Relaxed structures from a DFT study of H at the Σ9 (221)[1-10] symmetric tilt grain boundary in fcc Rh

They can include metastable forms and reference structures, such as a clean host or a free molecule. Learned potentials proposed many of the starting structures, and made any amorphous part.

A bicrystal and its third vector (HRh152), relaxed in r2SCAN:
153
Lattice="5.3749 8.0623 -0.0077 -5.3749 8.0623 -0.0077 0 -0.0234 24.6241" pbc="T T T"
Rh 0.671 2.045 0.546
Rh -2.017 10.107 0.546
Rh 0.671 10.107 0.546
Rh 3.359 10.108 0.546
Rh -0.673 4.207 1.112
Rh 2.015 4.206 1.104
Rh -0.673 12.268 1.102
Rh 2.015 12.269 1.104
Rh -2.017 6.544 1.689
Rh 0.671 6.544 1.682
Rh 3.358 6.543 1.69
Rh 0.671 14.606 1.683
Rh -3.36 8.727 2.359
Rh -0.673 8.727 2.367
Rh 2.015 8.727 2.367
Rh 4.702 8.727 2.368
Rh 0.671 2.914 3.014
Rh -2.017 10.977 3.015
Rh 0.671 10.977 3.015
Rh 3.358 10.977 3.014
Rh -3.361 5.165 3.615
Rh -0.673 5.166 3.614
Rh 2.015 5.165 3.607
Rh -0.673 13.227 3.608
Rh 0.671 7.389 4.247
Rh -4.704 7.388 4.255
Rh -2.017 7.389 4.254
Rh 3.359 7.388 4.255
Rh -0.673 1.568 4.914
Rh -3.361 9.63 4.898
Rh -0.673 9.63 4.906
Rh 2.015 9.63 4.905
Rh -2.016 3.83 5.527
Rh 0.67 3.83 5.519
Rh -2.017 11.892 5.519
Rh 0.671 11.892 5.519
Rh -3.36 6.048 6.159
Rh -0.673 6.048 6.152
Rh 2.014 6.048 6.151
Rh -0.673 14.109 6.152
Rh -4.704 8.265 6.777
Rh -2.017 8.265 6.783
Rh 0.671 8.265 6.783
Rh 3.358 8.265 6.784
Rh -0.673 2.463 7.407
Rh -3.362 10.527 7.389
Rh -0.673 10.525 7.398
Rh 2.016 10.527 7.396
Rh -2.015 4.708 8.063
Rh 0.67 4.708 8.055
Rh -2.018 12.77 8.054
Rh 0.672 12.77 8.054
Rh -3.359 6.932 8.705
Rh -0.673 6.932 8.698
Rh 2.013 6.932 8.697
Rh -0.673 14.993 8.697
Rh 0.67 1.115 9.292
Rh -2.018 9.18 9.289
Rh 0.673 9.18 9.289
Rh 3.359 9.178 9.292
Rh -0.673 3.37 9.945
Rh 2.012 3.37 9.934
Rh -0.673 11.431 9.931
Rh 2.017 11.432 9.934
Rh -2.016 5.557 10.622
Rh 0.67 5.557 10.614
Rh 3.358 5.556 10.622
Rh 0.671 13.618 10.614
Rh -3.363 7.881 11.221
Rh -0.673 7.894 11.211
Rh 2.018 7.881 11.213
Rh 4.702 7.879 11.222
Rh -2.032 10.07 11.747
Rh 0.686 10.07 11.747
Rh 0.668 1.985 11.758
Rh 3.361 10.048 11.758
Rh -3.367 5.973 12.86
Rh -0.673 5.961 12.864
Rh 2.021 5.973 12.853
Rh -0.673 14.041 12.854
H -0.673 7.893 13.1
Rh -2.02 3.815 13.445
Rh 0.674 3.815 13.437
Rh -2.015 11.881 13.437
Rh 0.669 11.881 13.437
Rh -0.673 1.473 13.992
Rh -3.367 9.538 13.98
Rh -0.673 9.531 13.974
Rh 2.021 9.538 13.988
Rh -2.032 7.344 14.711
Rh 0.686 7.344 14.704
Rh -4.707 7.355 14.691
Rh 3.361 7.355 14.691
Rh -3.362 5.106 15.344
Rh 2.016 5.106 15.337
Rh -0.673 13.168 15.336
Rh -0.673 5.098 15.353
Rh 0.672 2.85 15.928
Rh -2.016 10.911 15.927
Rh 0.67 10.911 15.927
Rh 3.357 10.912 15.928
Rh -3.361 8.692 16.56
Rh -0.673 8.69 16.574
Rh 2.015 8.692 16.567
Rh 4.702 8.692 16.566
Rh -2.017 6.449 17.239
Rh 0.671 6.449 17.232
Rh 3.359 6.453 17.235
Rh 0.67 14.515 17.228
Rh -0.673 4.185 17.847
Rh 2.015 4.188 17.84
Rh -0.673 12.25 17.837
Rh 2.014 12.251 17.84
Rh 0.671 1.97 18.472
Rh -2.017 10.032 18.47
Rh 0.671 10.032 18.47
Rh 3.359 10.032 18.472
Rh -3.361 7.816 19.114
Rh -0.673 7.815 19.115
Rh 2.015 7.816 19.106
Rh 4.702 7.817 19.114
Rh -2.017 5.551 19.726
Rh 0.672 5.551 19.719
Rh 3.359 5.553 19.724
Rh 0.67 13.615 19.717
Rh -0.673 3.311 20.384
Rh 2.015 3.311 20.376
Rh -0.673 11.373 20.374
Rh 2.014 11.373 20.376
Rh 0.671 1.089 21.017
Rh -2.017 9.151 21.018
Rh 0.671 9.151 21.018
Rh 3.358 9.151 21.017
Rh -3.36 6.9 21.617
Rh -0.673 6.898 21.615
Rh 2.014 6.9 21.609
Rh -0.673 14.963 21.609
Rh -2.017 4.649 22.265
Rh 0.671 4.649 22.257
Rh -2.016 12.712 22.255
Rh 0.67 12.712 22.255
Rh -0.673 2.466 22.949
Rh -3.36 10.53 22.934
Rh -0.673 10.53 22.941
Rh 2.014 10.53 22.941
Rh -4.704 8.191 23.513
Rh -2.017 8.191 23.52
Rh 0.671 8.191 23.52
Rh 3.358 8.191 23.52
Rh -3.36 6.03 24.086
Rh -0.673 6.03 24.086
Rh 2.015 6.03 24.078
Rh -0.673 14.092 24.078
